Relaxed structures: I-4 ZnIn2Te4(100) on I4/mmm Cs2HgO2(001)

1 cell of ZnIn2Te4(100) on 4 of Cs2HgO2(001), with [010] along [1-10]; the film is strained by +0.2% and −0.5% in the plane and +0.3% along its normal. The learned potential PET-MAD placed the film on the substrate, for up to three pairs of terminations. DFT then relaxed up to 6 Å on each side of the interface, with the rest of the substrate held and the rest of the film rigid, and the same atoms of each slab alone.

The interface (24 Cs, 12 Hg, 16 In, 24 O, 32 Te and 8 Zn atoms), relaxed in r2SCAN+rVV10:
116
Lattice="4.3577 4.3577 0 -8.7154 8.7154 0 0 0 60.48" pbc="T T F"
Cs -2.174 2.185 6.508
Cs 2.184 2.185 6.508
Cs -6.531 6.543 6.508
Cs -2.174 6.543 6.508
O 0.009 0.009 7.067
O -4.349 4.367 7.067
O 0.009 4.367 7.067
O -4.349 8.725 7.067
Hg 0.004 0.004 9.032
Hg -4.354 4.362 9.032
Hg 0.004 4.362 9.032
Hg -4.354 8.72 9.032
O 0 0 11
O -4.358 4.358 11
O 0 4.358 11
O -4.358 8.715 11
Cs -2.179 2.179 11.413
Cs 2.179 2.179 11.413
Cs -6.536 6.537 11.413
Cs -2.179 6.537 11.413
Cs 0 0 13.909
Cs -4.358 4.358 13.909
Cs 0 4.358 13.909
Cs -4.358 8.715 13.909
O -2.179 2.179 14.323
O 2.179 2.179 14.323
O -6.536 6.537 14.323
O -2.179 6.537 14.323
Hg -2.179 2.179 16.306
Hg 2.179 2.179 16.306
Hg -6.537 6.537 16.306
Hg -2.179 6.537 16.306
O -2.179 2.179 18.29
O 2.179 2.179 18.29
O -6.537 6.537 18.29
O -2.179 6.537 18.29
Cs 0 0 18.703
Cs -4.358 4.358 18.703
Cs 0 4.358 18.703
Cs -4.358 8.715 18.703
Cs -2.179 2.179 21.199
Cs 2.179 2.179 21.199
Cs -6.537 6.537 21.199
Cs -2.179 6.537 21.199
O 0.009 8.704 21.535
O 4.343 4.369 21.584
O -4.355 8.714 21.575
O -0.003 4.355 21.808
Hg -4.352 4.375 23.503
Hg -4.345 8.721 23.541
Hg -4.364 13.064 23.555
Hg -0.001 4.335 23.767
O -4.348 4.398 25.457
O -4.338 8.729 25.501
O -4.355 13.045 25.513
O 0.017 4.321 25.762
Cs 2.168 6.545 26.005
Cs -6.52 6.561 26.094
Cs -2.251 6.655 26.081
Cs -6.429 10.752 26.092
Te 0.114 4.323 28.257
Te -4.373 4.424 28.638
In -2.048 4.388 30.086
In 1.45 4.459 30.659
Zn -1.392 8.655 30.746
Te -6.438 6.657 31.658
Te -6.508 10.685 31.764
Te -1.83 6.485 32.048
Te -2.132 2.331 32.104
Zn 0.139 2.148 33.44
In -4.246 6.553 33.442
In -4.256 10.9 33.451
Te 0.108 4.482 34.763
Te 0.011 8.508 34.904
Te -8.377 8.819 35.078
Te -4.373 8.703 35.215
In -2.067 4.356 36.538
In 2.292 4.36 36.522
Zn -2.07 8.715 36.533
Te -6.429 6.66 37.848
Te -6.525 10.687 37.988
Te -1.841 6.64 38.163
Te 2.164 6.524 38.3
Zn 0.108 2.178 39.617
In -4.245 6.539 39.607
In -4.246 10.892 39.623
Te 0.108 4.482 40.933
Te 0.011 8.508 41.073
Te -8.377 8.819 41.248
Te -4.373 8.703 41.385
In -2.067 4.356 42.708
In 2.292 4.36 42.691
Zn -2.07 8.715 42.702
Te -6.429 6.66 44.018
Te -6.525 10.687 44.158
Te -1.841 6.64 44.332
Te 2.164 6.524 44.47
Zn 0.108 2.178 45.787
In -4.245 6.539 45.776
In -4.246 10.892 45.793
Te 0.108 4.482 47.102
Te 0.011 8.508 47.243
Te -8.377 8.819 47.417
Te -4.373 8.703 47.555
In -2.069 4.341 48.866
In 2.28 4.358 48.856
Zn -2.048 8.703 48.87
Te -6.591 6.632 50.197
Te -6.388 10.68 50.295
Te -1.819 6.614 50.532
Te 2.163 6.533 50.652
Zn 0.158 1.573 51.647
In -4.313 7.195 51.599
In -4.3 11.001 52.238
Te 0.064 0.19 53.742
Te -4.148 8.712 53.808

The strained slab of I-4 ZnIn2Te4(100) alone (16 In, 32 Te and 8 Zn atoms), relaxed in r2SCAN+rVV10:
56
Lattice="4.3577 4.3577 0 -8.7154 8.7154 0 0 0 38.4" pbc="T T F"
Te 0.147 4.214 6.549
Te -4.424 4.424 6.611
In -2.152 4.414 8.082
Zn -1.448 8.642 8.7
In 1.659 4.447 8.752
Te -6.419 6.645 9.694
Te -6.477 10.661 9.827
Te -1.83 6.481 10.054
Te -2.134 2.357 10.155
Zn 0.146 2.151 11.487
In -4.231 6.546 11.476
In -4.212 10.888 11.501
Te 0.123 4.477 12.805
Te 0.026 8.504 12.945
Te -8.363 8.814 13.12
Te -4.358 8.698 13.257
In -2.052 4.351 14.58
In 2.307 4.355 14.564
Zn -2.056 8.71 14.574
Te -6.414 6.656 15.89
Te -6.51 10.682 16.03
Te -1.826 6.635 16.205
Te 2.179 6.52 16.342
In -4.23 6.534 17.649
Zn 0.123 2.173 17.659
In -4.231 10.887 17.665
Te 0.123 4.477 18.975
Te 0.026 8.504 19.115
Te -8.363 8.814 19.289
Te -4.358 8.698 19.427
In -2.052 4.351 20.75
In 2.307 4.355 20.733
Zn -2.056 8.71 20.744
Te -6.414 6.656 22.059
Te -6.51 10.682 22.2
Te -1.826 6.635 22.374
Te 2.179 6.52 22.512
Zn 0.123 2.173 23.829
In -4.23 6.534 23.818
In -4.231 10.887 23.835
Te 0.123 4.477 25.144
Te 0.026 8.504 25.285
Te -8.363 8.814 25.459
Te -4.358 8.698 25.597
In -2.054 4.337 26.908
In 2.295 4.353 26.898
Zn -2.033 8.698 26.912
Te -6.576 6.627 28.239
Te -6.373 10.676 28.337
Te -1.804 6.609 28.574
Te 2.178 6.528 28.694
In -4.298 7.19 29.64
Zn 0.172 1.569 29.689
In -4.285 10.996 30.28
Te 0.079 0.186 31.784
Te -4.133 8.707 31.85
